Relaxed surfaces of KOHf2N5Sr2Ti (P4/nmm)

Miller indices refer to the conventional cell with roughly a = 4.0 Å, c = 24.5 Å. A slab's termination, or an adsorbate's site, needn't be the most stable one. Unless it was free, the lattice is the bulk crystal's, which may come from another functional.

A (001) slab (4 Hf, 2 K, 10 N, 2 O, 4 Sr and 2 Ti atoms), relaxed in r2SCAN:
24
Lattice="3.9728 0 0 0 3.9728 0 0 0 37.7665" pbc="T T F"
K 0.993 0.993 7.787
O 2.98 2.98 8.224
Hf 2.98 2.98 10.139
N 2.98 0.993 10.932
N 0.993 2.98 10.932
Hf 0.993 0.993 11.712
N 0.993 0.993 13.712
Sr 2.98 2.98 13.896
Sr 0.993 0.993 16.311
N 2.98 2.98 16.425
Ti 2.98 2.98 18.238
N 2.98 0.993 18.883
N 0.993 2.98 18.883
Ti 0.993 0.993 19.528
N 0.993 0.993 21.342
Sr 2.98 2.98 21.455
Sr 0.993 0.993 23.871
N 2.98 2.98 24.055
Hf 2.98 2.98 26.054
N 2.98 0.993 26.835
N 0.993 2.98 26.835
Hf 0.993 0.993 27.628
O 0.993 0.993 29.543
K 2.98 2.98 29.98

A (100) slab (12 Hf, 6 K, 30 N, 6 O, 12 Sr and 6 Ti atoms), relaxed in r2SCAN:
72
Lattice="3.9728 0 0 0 24.4448 0 0 0 25.4921" pbc="T T F"
N 0.993 4.162 7.572
Hf 2.98 3.355 7.73
N 0.993 19.929 7.678
K 2.98 23.327 7.712
Hf 2.98 19.15 7.781
O 2.98 1.482 7.949
N 0.993 12.128 7.945
Sr 2.98 7.281 7.993
Ti 2.98 11.444 8.076
Sr 2.98 14.837 8.08
N 2.98 17.253 8.237
N 2.98 9.679 8.292
O 0.993 22.774 9.482
N 2.98 4.103 9.645
Hf 0.993 4.906 9.619
N 0.993 6.919 9.592
Hf 0.993 20.847 9.588
K 0.993 1.052 9.726
N 2.98 20.015 9.698
Ti 0.993 12.838 9.825
N 0.993 14.676 9.79
Sr 0.993 17.265 9.833
Sr 0.993 9.593 9.91
N 2.98 12.23 9.875
Hf 2.98 3.407 11.732
N 0.993 4.217 11.669
N 0.993 20.286 11.746
K 2.98 23.27 11.668
O 2.98 1.501 11.801
Sr 2.98 7.145 11.781
Ti 2.98 11.539 11.824
N 0.993 12.115 11.786
Sr 2.98 14.861 11.786
Hf 2.98 19.469 11.784
N 2.98 9.713 11.885
N 2.98 17.488 11.953
N 0.993 6.957 13.539
N 0.993 14.732 13.607
N 2.98 4.158 13.746
Hf 0.993 4.976 13.708
Sr 0.993 9.584 13.707
N 2.98 12.329 13.706
Ti 0.993 12.906 13.668
Sr 0.993 17.299 13.712
O 0.993 22.943 13.692
K 0.993 1.175 13.824
N 2.98 20.228 13.823
Hf 0.993 21.038 13.76
N 0.993 12.215 15.618
Sr 2.98 14.851 15.582
Sr 2.98 7.179 15.659
N 2.98 9.769 15.703
Ti 2.98 11.607 15.667
N 0.993 4.43 15.794
N 0.993 20.341 15.847
K 2.98 23.392 15.766
Hf 2.98 3.598 15.905
N 2.98 17.525 15.9
Hf 2.98 19.539 15.873
O 2.98 1.67 16.01
N 0.993 14.766 17.2
N 0.993 7.191 17.255
Sr 0.993 9.608 17.412
Ti 0.993 13.001 17.416
N 2.98 12.316 17.548
Sr 0.993 17.163 17.499
O 0.993 22.962 17.543
Hf 0.993 5.295 17.711
K 0.993 1.118 17.78
N 2.98 4.516 17.814
Hf 0.993 21.09 17.762
N 2.98 20.283 17.92

A (102) slab (12 Hf, 6 K, 30 N, 6 O, 12 Sr and 6 Ti atoms), relaxed in r2SCAN:
72
Lattice="3.9728 0 0 0 25.7037 0 0 0 28.0872" pbc="T T F"
Sr 0.993 6.574 8.1
N 0.993 3.163 8.503
Hf 2.98 3.737 8.855
N 0.993 8.777 9.061
K 0.993 23.095 9.132
N 2.98 5.708 9.368
Ti 0.993 10.526 9.39
N 2.98 11.208 9.47
N 0.993 19.447 9.751
O 0.993 25.533 9.948
Hf 2.98 20.064 10.097
Hf 0.993 1.699 10.232
Sr 0.993 13.819 10.426
N 2.98 2.528 10.489
O 2.98 21.963 10.516
Sr 2.98 8.198 10.57
N 0.993 10.719 11.339
N 0.993 16.073 11.338
Sr 0.993 5.227 11.54
Ti 2.98 11.321 11.467
Hf 0.993 18.041 11.47
K 2.98 24.61 11.573
N 2.98 18.885 11.771
N 2.98 13.086 11.998
N 0.993 1.836 12.393
N 0.993 7.672 12.441
Hf 2.98 2.584 12.662
K 0.993 21.817 12.68
Sr 2.98 15.534 12.855
Ti 0.993 9.427 12.962
N 2.98 4.516 13.146
N 2.98 9.991 13.097
O 0.993 24.412 13.642
N 0.993 18.233 13.677
Hf 2.98 19.017 13.914
Sr 0.993 12.613 13.95
Sr 2.98 6.95 14.137
Hf 0.993 0.547 14.173
N 2.98 1.33 14.41
O 2.98 20.855 14.445
N 0.993 15.048 14.941
N 0.993 9.572 14.991
Ti 2.98 10.136 15.125
Sr 0.993 4.029 15.232
Hf 0.993 16.979 15.425
K 2.98 23.45 15.407
N 2.98 11.892 15.646
N 2.98 17.728 15.694
N 0.993 6.478 16.089
N 0.993 0.678 16.316
Sr 2.98 14.336 16.547
K 0.993 20.657 16.514
Hf 2.98 1.522 16.617
Ti 0.993 8.243 16.621
N 2.98 3.49 16.749
N 2.98 8.844 16.749
Sr 0.993 11.365 17.517
N 0.993 17.035 17.599
O 0.993 23.304 17.571
Sr 2.98 5.744 17.661
Hf 2.98 17.864 17.855
Hf 0.993 25.203 17.99
O 2.98 19.734 18.139
N 2.98 0.116 18.336
N 0.993 8.355 18.617
Ti 2.98 9.037 18.698
N 0.993 13.855 18.72
N 2.98 10.786 19.027
K 2.98 22.172 18.955
Hf 0.993 15.826 19.232
N 2.98 16.4 19.584
Sr 2.98 12.989 19.987

A (201) slab (24 Hf, 12 K, 60 N, 12 O, 24 Sr and 12 Ti atoms), relaxed in r2SCAN with the first 52 atoms held:
144
Lattice="3.9728 0 0 0 49.0507 0 0 0 27.4394" pbc="T T F"
N 0.993 19.541 11.74
Hf 0.993 43.289 11.677
N 2.98 44.067 11.74
Hf 2.98 20.332 11.804
O 2.98 22.243 11.959
K 0.993 47.211 11.995
O 0.993 0.834 12.213
K 2.98 24.917 12.177
Hf 0.993 2.745 12.368
N 2.98 3.536 12.432
N 0.993 28.061 12.432
Hf 2.98 28.839 12.495
Sr 0.993 6.49 12.672
N 2.98 30.832 12.657
N 0.993 9.009 12.877
Sr 2.98 33.422 12.868
Ti 0.993 10.816 13.024
N 2.98 11.458 13.076
N 0.993 35.984 13.076
Ti 2.98 36.625 13.128
Sr 0.993 14.019 13.284
N 2.98 38.433 13.275
N 0.993 16.61 13.495
Sr 2.98 40.952 13.48
Hf 0.993 18.603 13.656
N 2.98 19.38 13.72
N 0.993 43.906 13.72
Hf 2.98 44.697 13.784
O 2.98 46.608 13.939
K 0.993 22.525 13.975
K 2.98 0.231 14.157
O 0.993 25.198 14.192
Hf 0.993 27.11 14.348
N 0.993 3.375 14.412
N 2.98 27.9 14.412
Hf 2.98 4.153 14.475
N 2.98 6.146 14.637
Sr 0.993 30.855 14.652
Sr 2.98 8.736 14.848
N 0.993 33.374 14.857
Ti 0.993 35.181 15.004
N 0.993 11.297 15.056
Ti 2.98 11.939 15.108
N 2.98 35.823 15.056
N 2.98 13.746 15.255
Sr 0.993 38.384 15.264
Sr 2.98 16.265 15.46
N 0.993 40.974 15.474
Hf 0.993 42.967 15.636
N 0.993 19.22 15.7
N 2.98 43.745 15.7
Hf 2.98 20.01 15.764
N 0.993 19.899 7.729
Hf 2.98 20.623 7.913
K 2.98 25.074 8.241
K 0.993 47.656 8.241
N 2.98 3.812 8.308
O 2.98 22.493 8.261
Hf 0.993 3.008 8.404
N 0.993 28.569 8.392
O 0.993 1.115 8.489
Hf 2.98 29.339 8.531
Sr 0.993 6.886 8.933
N 2.98 31.214 9.078
Sr 2.98 33.602 9.128
N 2.98 11.684 9.213
N 0.993 36.361 9.212
N 0.993 9.235 9.347
Ti 0.993 11.02 9.278
Ti 2.98 37.011 9.392
Sr 0.993 14.509 9.522
Hf 0.993 18.853 9.598
N 0.993 44.161 9.591
N 2.98 19.694 9.775
N 2.98 38.763 9.752
Sr 2.98 41.109 9.75
O 2.98 46.806 9.832
N 0.993 16.87 9.88
Hf 2.98 44.883 9.852
K 0.993 22.776 9.976
O 0.993 25.625 10.061
Hf 0.993 27.544 10.243
K 2.98 0.615 10.251
N 0.993 3.609 10.363
Hf 2.98 4.4 10.419
N 2.98 28.373 10.399
N 2.98 6.397 10.542
Sr 0.993 31.089 10.708
N 0.993 33.681 10.864
Sr 2.98 9.082 10.966
Ti 0.993 35.492 11.04
N 0.993 11.628 11.146
Ti 2.98 12.278 11.129
N 2.98 36.12 11.134
N 2.98 14.097 11.247
Sr 0.993 38.634 11.404
N 0.993 41.321 11.441
Sr 2.98 16.7 11.469
O 2.98 21.913 15.968
K 2.98 24.653 16.106
K 0.993 46.797 16.111
O 0.993 0.571 16.375
Hf 0.993 2.499 16.494
N 2.98 3.343 16.465
N 0.993 27.649 16.467
Hf 2.98 28.433 16.535
Sr 0.993 6.09 16.603
N 2.98 30.428 16.73
Sr 2.98 33.122 16.754
N 0.993 8.669 16.874
Ti 0.993 10.489 16.985
N 2.98 11.115 16.989
N 0.993 35.677 16.989
Sr 0.993 13.667 17.14
Ti 2.98 36.305 17.097
N 2.98 38.12 17.264
Sr 2.98 40.736 17.442
N 0.993 16.414 17.613
Hf 0.993 18.427 17.603
N 0.993 43.451 17.704
N 2.98 19.106 17.816
O 2.98 46.224 17.798
K 0.993 22.347 17.855
O 0.993 24.898 17.948
Hf 2.98 44.309 17.885
N 2.98 5.941 18.227
K 2.98 48.8 18.162
Hf 0.993 26.75 18.313
Sr 0.993 30.624 18.402
N 0.993 33.023 18.38
N 0.993 3.218 18.477
Hf 2.98 4.003 18.465
N 2.98 27.542 18.533
Sr 2.98 8.314 18.566
Ti 0.993 34.77 18.735
Ti 2.98 11.74 18.846
N 2.98 13.524 18.751
N 0.993 11.073 18.921
N 2.98 35.427 18.909
Sr 0.993 38.206 19.002
N 0.993 40.593 19.048
Sr 2.98 15.869 19.124
Hf 0.993 42.486 19.583
N 2.98 43.211 19.696

A (201) slab (24 Hf, 12 K, 60 N, 12 O, 24 Sr and 12 Ti atoms), relaxed in r2SCAN with the first 54 atoms held:
144
Lattice="3.9728 0 0 0 49.0507 0 0 0 27.6207" pbc="T T F"
Hf 2.98 45.018 11.549
K 0.993 22.847 11.74
O 2.98 46.93 11.704
K 2.98 0.552 11.921
O 0.993 25.52 11.957
Hf 0.993 27.432 12.112
N 0.993 3.697 12.177
Hf 2.98 4.475 12.24
N 2.98 28.222 12.177
N 2.98 6.467 12.402
Sr 0.993 31.177 12.417
Sr 2.98 9.058 12.612
N 0.993 33.696 12.621
N 0.993 11.619 12.82
Ti 0.993 35.503 12.768
N 2.98 36.144 12.82
Ti 2.98 12.261 12.873
N 2.98 14.068 13.019
Sr 0.993 38.706 13.029
Sr 2.98 16.587 13.224
N 0.993 41.296 13.239
Hf 0.993 43.289 13.401
N 0.993 19.541 13.464
Hf 2.98 20.332 13.528
N 2.98 44.067 13.464
O 2.98 22.243 13.684
K 0.993 47.211 13.72
O 0.993 0.834 13.937
K 2.98 24.917 13.901
Hf 0.993 2.745 14.092
N 2.98 3.536 14.157
N 0.993 28.061 14.157
Hf 2.98 28.839 14.22
Sr 0.993 6.49 14.397
N 2.98 30.832 14.382
N 0.993 9.009 14.601
Sr 2.98 33.422 14.592
Ti 0.993 10.816 14.748
N 2.98 11.458 14.8
N 0.993 35.984 14.8
Ti 2.98 36.625 14.852
Sr 0.993 14.019 15.008
N 2.98 38.433 14.999
N 0.993 16.61 15.219
Sr 2.98 40.952 15.204
Hf 0.993 18.603 15.381
N 2.98 19.38 15.444
N 0.993 43.906 15.444
Hf 2.98 44.697 15.508
K 0.993 22.525 15.7
O 2.98 46.608 15.664
K 2.98 0.231 15.881
O 0.993 25.198 15.917
Hf 0.993 27.11 16.072
K 0.993 23.346 7.87
Hf 0.993 27.74 8.142
N 2.98 28.552 8.056
N 0.993 4.18 8.198
O 0.993 25.853 8.203
Hf 2.98 4.914 8.308
Sr 0.993 31.572 8.682
N 2.98 6.814 8.832
Sr 2.98 9.191 8.866
N 0.993 12.033 8.97
Ti 0.993 35.716 9.024
N 2.98 36.389 8.957
Ti 2.98 12.67 9.148
N 0.993 33.933 9.094
N 0.993 19.853 9.236
Sr 0.993 39.197 9.325
O 2.98 22.518 9.438
N 2.98 14.426 9.513
Sr 2.98 16.788 9.476
Hf 2.98 20.592 9.464
Hf 0.993 43.549 9.502
N 2.98 44.337 9.508
N 0.993 41.594 9.686
K 0.993 47.688 9.781
Hf 0.993 3.089 10.017
K 2.98 25.294 9.96
O 0.993 1.174 10.149
N 0.993 28.314 10.112
N 2.98 3.958 10.186
Hf 2.98 29.101 10.171
N 2.98 31.099 10.299
Sr 0.993 6.683 10.426
N 0.993 9.321 10.601
Sr 2.98 33.763 10.715
Ti 0.993 11.132 10.777
N 2.98 11.769 10.884
N 0.993 36.334 10.889
Ti 2.98 36.966 10.881
N 2.98 38.793 10.996
Sr 0.993 14.296 11.139
N 0.993 17.055 11.15
Sr 2.98 41.379 11.279
Hf 0.993 19.03 11.354
N 2.98 19.86 11.357
N 0.993 44.198 11.495
N 2.98 27.93 16.126
N 0.993 3.218 16.264
Hf 2.98 4.048 16.267
Sr 0.993 30.749 16.342
N 2.98 6.022 16.47
Sr 2.98 8.781 16.482
N 0.993 33.335 16.624
N 0.993 11.308 16.736
Ti 0.993 35.163 16.739
N 2.98 35.794 16.731
Ti 2.98 11.946 16.844
Sr 0.993 38.365 16.905
N 2.98 13.756 17.019
Sr 2.98 16.395 17.195
N 0.993 41.029 17.322
N 0.993 19.119 17.435
Hf 0.993 43.027 17.449
O 2.98 21.903 17.472
N 2.98 43.814 17.508
Hf 2.98 19.988 17.604
K 0.993 46.834 17.661
K 2.98 24.44 17.839
N 2.98 30.534 17.935
Sr 0.993 6.289 18.145
N 0.993 8.652 18.108
N 0.993 27.791 18.112
Hf 2.98 28.579 18.119
O 0.993 0.559 18.183
Hf 0.993 2.486 18.157
Sr 2.98 32.932 18.296
N 2.98 3.224 18.385
Ti 0.993 10.407 18.473
N 2.98 38.195 18.527
Ti 2.98 36.412 18.597
N 2.98 11.044 18.651
N 0.993 35.739 18.664
Sr 0.993 13.887 18.755
N 0.993 16.263 18.788
Sr 2.98 40.556 18.939
Hf 0.993 18.163 19.313
N 2.98 18.897 19.423
O 2.98 46.275 19.417
Hf 2.98 44.388 19.479
N 0.993 43.576 19.565
K 2.98 48.782 19.751

A (112) slab (16 Hf, 8 K, 40 N, 8 O, 16 Sr and 8 Ti atoms), relaxed in r2SCAN:
96
Lattice="5.6184 0 0 0 25.0822 0 0 0 26.9849" pbc="T T F"
Hf 5.505 3.964 7.845
N 5.446 5.85 8.375
N 1.286 11.084 8.393
Sr 2.699 5.971 8.514
Hf 2.804 20.019 8.713
N 4.168 3.034 8.912
Sr 5.526 8.367 8.896
N 1.27 3.183 8.964
O 2.776 21.895 9.048
N 2.592 8.363 9.121
K 5.598 22.422 9.223
Ti 2.559 10.164 9.414
K 2.776 24.597 9.572
O 5.586 25.037 9.687
Ti 0.145 11.652 9.764
N 1.443 19.132 9.762
N 4.194 19.197 9.775
Hf 5.563 1.833 10.087
Sr 2.836 13.573 10.084
N 0.129 13.433 10.221
Hf 2.752 3.31 10.444
N 4.178 10.673 10.603
Sr 0.046 15.878 10.628
N 2.862 16.011 10.748
N 2.763 5.232 11
Sr 5.557 5.353 11.021
N 1.375 10.64 10.951
Hf 2.839 17.998 10.996
Hf 0.023 19.55 11.261
N 1.368 2.173 11.645
Sr 2.748 7.725 11.623
N 5.558 7.915 11.591
N 4.177 2.2 11.652
O 0.027 21.408 11.733
K 2.822 21.762 11.879
Ti 5.577 9.67 12.02
Ti 2.834 10.996 12.299
K 5.605 24.002 12.38
O 2.792 24.364 12.435
N 1.434 18.453 12.528
N 4.245 18.457 12.53
N 2.845 12.761 12.68
Sr 0.047 12.955 12.771
Hf 2.779 1.142 12.875
Hf 5.586 2.613 13.227
Sr 2.849 15.31 13.269
N 0.039 15.481 13.321
N 4.212 10.056 13.447
N 1.407 9.992 13.538
N 5.58 4.567 13.664
Sr 2.769 4.738 13.716
Hf 0.033 17.435 13.758
Hf 2.839 18.906 14.11
Sr 5.572 7.093 14.213
N 2.774 7.287 14.305
N 1.374 1.591 14.455
N 4.185 1.595 14.457
O 2.827 20.766 14.55
K 0.013 21.128 14.604
Ti 2.784 9.052 14.686
Ti 0.041 10.378 14.965
K 2.797 23.368 15.106
N 1.441 17.848 15.333
N 4.251 17.875 15.34
O 5.592 23.722 15.252
N 0.06 12.133 15.393
Sr 2.871 12.323 15.362
Hf 5.595 0.498 15.724
Hf 2.78 2.05 15.989
N 4.244 9.408 16.034
Sr 0.062 14.695 15.964
N 2.856 14.816 15.984
N 2.756 4.037 16.237
Sr 5.572 4.17 16.357
N 1.441 9.375 16.382
Hf 2.866 16.738 16.541
N 5.49 6.615 16.764
Sr 2.783 6.475 16.901
Hf 0.055 18.215 16.897
N 1.425 0.851 17.21
N 4.176 0.916 17.223
Ti 5.473 8.396 17.221
O 0.033 20.094 17.298
K 2.843 20.533 17.413
Ti 3.059 9.884 17.571
K 0.021 22.708 17.762
N 3.026 11.685 17.863
O 2.842 23.235 17.937
N 4.349 16.865 18.021
Sr 0.092 11.681 18.089
N 1.451 17.014 18.073
Hf 2.814 0.029 18.272
Sr 2.92 14.077 18.471
N 4.333 8.963 18.591
N 0.172 14.198 18.61
Hf 0.114 16.084 19.14

A (113) slab (16 Hf, 8 K, 40 N, 8 O, 16 Sr and 8 Ti atoms), relaxed in r2SCAN:
96
Lattice="5.6184 0 0 2.8092 25.8568 0 0 0 25.7965" pbc="T T F"
Hf 5.618 1.611 7.919
Hf 5.618 18.283 7.936
Ti 2.809 9.776 8.172
O 5.618 20.12 8.459
N 5.618 3.445 8.636
N 2.809 11.55 8.586
Sr 5.618 11.62 8.743
K 2.809 20.652 8.688
Sr 2.809 3.578 8.801
N 1.359 0.631 8.902
N 4.26 0.631 8.902
N 4.242 17.316 8.888
N 6.995 17.316 8.888
N 1.44 8.951 9.089
N 4.178 8.951 9.089
K 5.618 22.797 9.202
O 2.809 23.259 9.344
Sr 5.618 5.899 9.434
Sr 2.809 13.933 9.403
N 5.618 14.068 9.543
N 2.809 5.964 9.585
Hf 2.809 25.096 9.922
Hf 5.618 16.022 9.991
Ti 2.809 7.706 10.118
Hf 2.809 0.686 10.417
Hf 2.809 17.553 10.413
Ti 5.618 8.993 10.521
O 2.809 19.361 11.065
N 2.809 2.549 11.151
Sr 5.618 2.663 11.225
N 5.618 10.699 11.167
Sr 2.809 10.783 11.238
K 5.618 19.714 11.248
N 4.216 25.294 11.508
N 7.021 25.294 11.508
N 1.404 7.877 11.599
N 4.215 7.877 11.599
N 4.213 16.333 11.561
N 7.024 16.333 11.561
K 2.809 21.929 11.924
N 5.618 5.118 12.027
Sr 5.618 13.119 12.001
N 2.809 13.288 12.018
O 5.618 22.305 11.992
Sr 2.809 4.998 12.05
Hf 5.618 24.116 12.615
Ti 5.618 6.829 12.654
Hf 2.809 15.18 12.672
Ti 2.809 8.041 13.142
Hf 2.809 25.546 13.125
Hf 5.618 16.61 13.181
Sr 5.618 9.871 13.746
N 5.618 1.581 13.778
Sr 2.809 1.75 13.795
N 2.809 9.751 13.769
O 5.618 18.421 13.805
K 2.809 18.797 13.873
N 1.405 6.993 14.198
N 4.213 6.993 14.198
N 4.213 24.393 14.235
N 7.024 24.393 14.235
N 4.216 15.432 14.288
N 7.021 15.432 14.288
K 5.618 21.012 14.548
Sr 5.618 4.086 14.558
N 2.809 4.171 14.629
Sr 2.809 12.206 14.571
N 5.618 12.321 14.646
O 2.809 21.365 14.731
Ti 2.809 5.876 15.275
Hf 5.618 14.183 15.38
Hf 2.809 23.173 15.383
Ti 5.618 7.163 15.678
Hf 5.618 24.704 15.805
Hf 2.809 15.63 15.875
N 5.618 8.905 16.212
N 2.809 0.802 16.254
Sr 5.618 0.936 16.394
Sr 2.809 8.97 16.362
O 2.809 17.467 16.452
K 5.618 17.929 16.594
N 1.369 5.918 16.708
N 4.249 5.918 16.708
N 4.168 14.238 16.894
N 7.069 14.238 16.894
N 4.242 23.41 16.908
N 6.995 23.41 16.908
Sr 5.618 11.291 16.995
Sr 2.809 3.249 17.054
K 2.809 20.074 17.108
N 5.618 3.32 17.21
N 2.809 11.424 17.16
O 5.618 20.606 17.338
Ti 5.618 5.094 17.624
Hf 2.809 13.258 17.877
Hf 5.618 22.443 17.86

A (110) slab (16 Hf, 8 K, 40 N, 8 O, 16 Sr and 8 Ti atoms), relaxed in r2SCAN:
96
Lattice="5.6184 0 0 0 24.4448 0 0 0 26.7969" pbc="T T F"
N 1.77 4.773 8.01
N 4.67 19.679 8.008
N 1.451 12.232 8.185
K 5.495 1.058 9
K 2.719 23.39 9.002
O 2.587 1.529 9.146
Hf 0.135 5.162 9.126
Hf 3.042 19.278 9.125
O 5.461 22.92 9.15
Hf 2.642 3.469 9.235
Sr 2.779 7.168 9.2
Sr 0.085 17.278 9.215
Hf 5.536 20.98 9.236
Sr 0.004 9.59 9.272
Sr 2.894 14.849 9.274
Ti 2.658 11.469 9.387
Ti 0.228 12.976 9.386
N 0.053 7.076 9.466
N 2.691 9.645 9.455
N 0.205 14.797 9.464
N 2.99 17.365 9.47
N 4.158 4.278 10.416
N 4.242 12.238 10.444
N 1.433 20.152 10.413
N 1.302 4.179 10.62
N 4.195 20.273 10.621
N 1.431 12.197 10.782
K 2.673 1.092 11.941
K 5.518 23.35 11.944
O 5.478 1.531 11.963
Hf 5.493 3.433 11.954
Hf 2.733 4.994 11.996
N 2.744 6.964 12.019
Sr 5.566 7.193 12.021
Sr 2.763 9.554 12.028
N 5.585 9.747 12.017
Ti 5.601 11.552 12.031
Ti 2.85 12.892 12.037
N 2.858 14.696 12.018
Sr 0.047 14.887 12.031
Sr 2.844 17.249 12.022
N 0.024 17.479 12.021
Hf 0.004 19.449 11.997
Hf 2.758 21.007 11.951
O 2.723 22.909 11.959
N 4.227 12.225 13.349
N 1.303 4.222 13.411
N 4.112 4.222 13.386
N 1.417 12.225 13.448
N 1.38 20.221 13.387
N 4.189 20.221 13.409
O 2.668 1.531 14.834
Hf 2.684 3.433 14.843
Hf 5.542 4.994 14.801
N 5.553 6.964 14.778
Sr 2.757 7.193 14.776
Sr 5.572 9.554 14.769
N 2.776 9.747 14.78
Ti 2.792 11.552 14.766
Ti 0.041 12.892 14.76
N 0.049 14.696 14.779
Sr 2.857 14.887 14.766
Sr 0.035 17.249 14.775
N 2.833 17.479 14.776
Hf 2.813 19.449 14.8
Hf 5.567 21.007 14.846
O 5.532 22.909 14.838
K 5.482 1.092 14.855
K 2.709 23.35 14.853
N 4.241 12.197 16.015
N 4.111 4.179 16.177
N 1.386 20.273 16.176
N 1.349 4.278 16.381
N 1.433 12.238 16.353
N 4.242 20.152 16.384
N 2.862 7.076 17.331
N 5.5 9.645 17.342
N 3.014 14.797 17.333
N 0.181 17.365 17.327
Ti 5.468 11.469 17.41
Ti 3.038 12.976 17.411
Sr 2.813 9.59 17.525
Sr 0.085 14.849 17.523
Hf 5.452 3.469 17.562
Sr 5.589 7.168 17.597
Sr 2.894 17.278 17.582
Hf 2.727 20.98 17.56
O 2.651 22.92 17.647
O 5.397 1.529 17.651
Hf 2.944 5.162 17.671
Hf 0.233 19.278 17.672
K 2.686 1.058 17.797
K 5.529 23.39 17.795
N 4.26 12.232 18.612
N 4.579 4.773 18.786
N 1.861 19.679 18.789
